Relaxed point defects in Ta3Si (P42/n)

Each is one defect in a periodic cell, named by the atoms that it adds and removes. Nearby atoms may have rearranged, and its site needn't be the most stable one. Unless it was free, the lattice is the bulk crystal's, which may come from another functional.

One interstitial Co atom (CoSi16Ta48, net moment 0.9 μB), relaxed in r2SCAN with the lattice free:
65
Lattice="0 0.0001 -10.5436 -10.1546 0 5.2718 0 10.1546 -5.2718" pbc="T T T"
Si -0.494 7.94 -13.339
Ta -2.726 9.248 -12.822
Ta -0.352 4.379 -11.735
Ta -4.005 7.437 -10.67
Ta -1.069 7.794 -10.67
Si -2.21 5.488 -10.29
Si -2.864 9.743 -10.29
Ta -6.782 6.607 -9.452
Ta -8.523 8.664 -9.424
Ta -5.457 9.542 -9.308
Ta -4.463 4.695 -9.157
Ta -0.669 0.364 -9.128
Ta -3.586 1.63 -9.041
Ta -1.529 3.37 -9.013
Si -4.664 7.289 -8.174
Si -0.409 7.942 -8.174
Ta -7.84 4.033 -8.077
Ta -2.358 6.147 -7.794
Ta -2.715 9.084 -7.794
Si -5.547 2.864 -7.737
Ta -8.685 6.726 -6.775
Ta -6.645 8.496 -6.816
Ta -5.773 5.431 -6.729
Ta -9.52 9.794 -6.674
Ta -4.721 0.697 -6.463
Ta -0.358 4.444 -6.519
Ta -1.656 1.57 -6.376
Ta -3.426 3.609 -6.417
Ta -4.169 7.426 -5.643
Ta -0.904 7.805 -5.643
Si -7.288 0.471 -5.456
Si -7.94 4.605 -5.456
Ta -9.109 2.312 -5.115
Ta -6.119 2.764 -5.115
Si -2.212 5.573 -5.125
Si -2.861 9.658 -5.125
Ta -6.705 6.567 -4.152
Ta -8.446 8.623 -4.18
Ta -5.44 9.483 -4.064
Ta -9.771 5.689 -4.036
Co -2.537 7.615 -3.96
Ta -0.61 0.381 -3.885
Ta -4.404 4.712 -3.857
Ta -1.488 3.447 -3.769
Ta -3.545 1.706 -3.741
Ta -7.424 1.056 -2.784
Ta -7.804 4.02 -2.784
Si -4.579 7.291 -2.795
Si -9.693 2.22 -2.46
Si -5.535 2.857 -2.46
Ta -2.347 5.983 -2.278
Ta -8.582 6.735 -1.544
Ta -6.543 8.505 -1.503
Ta -9.455 9.8 -1.457
Ta -5.708 5.437 -1.402
Ta -4.715 0.632 -1.247
Ta -1.647 1.467 -1.145
Ta -3.417 3.507 -1.105
Si -7.295 0.459 -0.189
Si -7.932 4.617 -0.189
Ta -9.096 2.348 0.135
Ta -6.132 2.728 0.135
Ta -9.788 5.748 1.208
Ta -7.388 1.043 2.466
Si -9.681 2.212 2.807
